Relaxed structures from a DFT study of gaseous ZrCpBr2; name: dibromo(cyclopentadienyl)zirconium

They can include metastable forms and fragments. An ion may have rearranged or come apart. Learned potentials proposed many of the starting structures.

The neutral form of ZrCpBr2 (2 Br, 5 C, 5 H and 1 Zr atoms, doublet), relaxed in ωB97X-D3(BJ):
13
pbc="F F F"
Zr -0.523 1.345 0.107
C 1.228 -0.355 0.576
C 1.09 -0.296 -0.829
C -0.225 -0.721 -1.166
C -0.891 -1.06 0.044
C 0.001 -0.818 1.126
H 2.11 -0.054 1.143
H 1.847 0.058 -1.529
H -0.635 -0.802 -2.173
H -1.919 -1.412 0.131
H -0.206 -0.987 2.183
Br -2.969 1.834 0.379
Br 1.091 3.268 0.009

The cation of ZrCpBr2 (2 Br, 5 C, 5 H and 1 Zr atoms, charge +1, singlet), relaxed in ωB97X-D3(BJ):
13
pbc="F F F"
Zr -0.561 -0.871 1.013
C 0.569 -0.466 -1.094
C -0.711 0.126 -1.222
C -0.796 1.187 -0.274
C 0.45 1.279 0.407
C 1.287 0.246 -0.083
H 0.942 -1.314 -1.671
H -1.5 -0.195 -1.904
H -1.657 1.844 -0.125
H 0.707 1.993 1.191
H 2.307 0.038 0.248
Br 0.465 -0.869 3.221
Br -1.504 -2.997 0.294

The anion of ZrCpBr2 (2 Br, 5 C, 5 H and 1 Zr atoms, charge -1, triplet), relaxed in ωB97X-D3(BJ):
13
pbc="F F F"
Zr -0.43 1.331 0.083
C 1.22 -0.355 0.599
C 1.091 -0.312 -0.826
C -0.217 -0.777 -1.165
C -0.878 -1.117 0.044
C -0.011 -0.849 1.136
H 2.101 -0.07 1.174
H 1.857 0.013 -1.531
H -0.627 -0.875 -2.17
H -1.915 -1.444 0.127
H -0.234 -1.015 2.19
Br -2.98 1.948 0.365
Br 1.022 3.52 -0.025
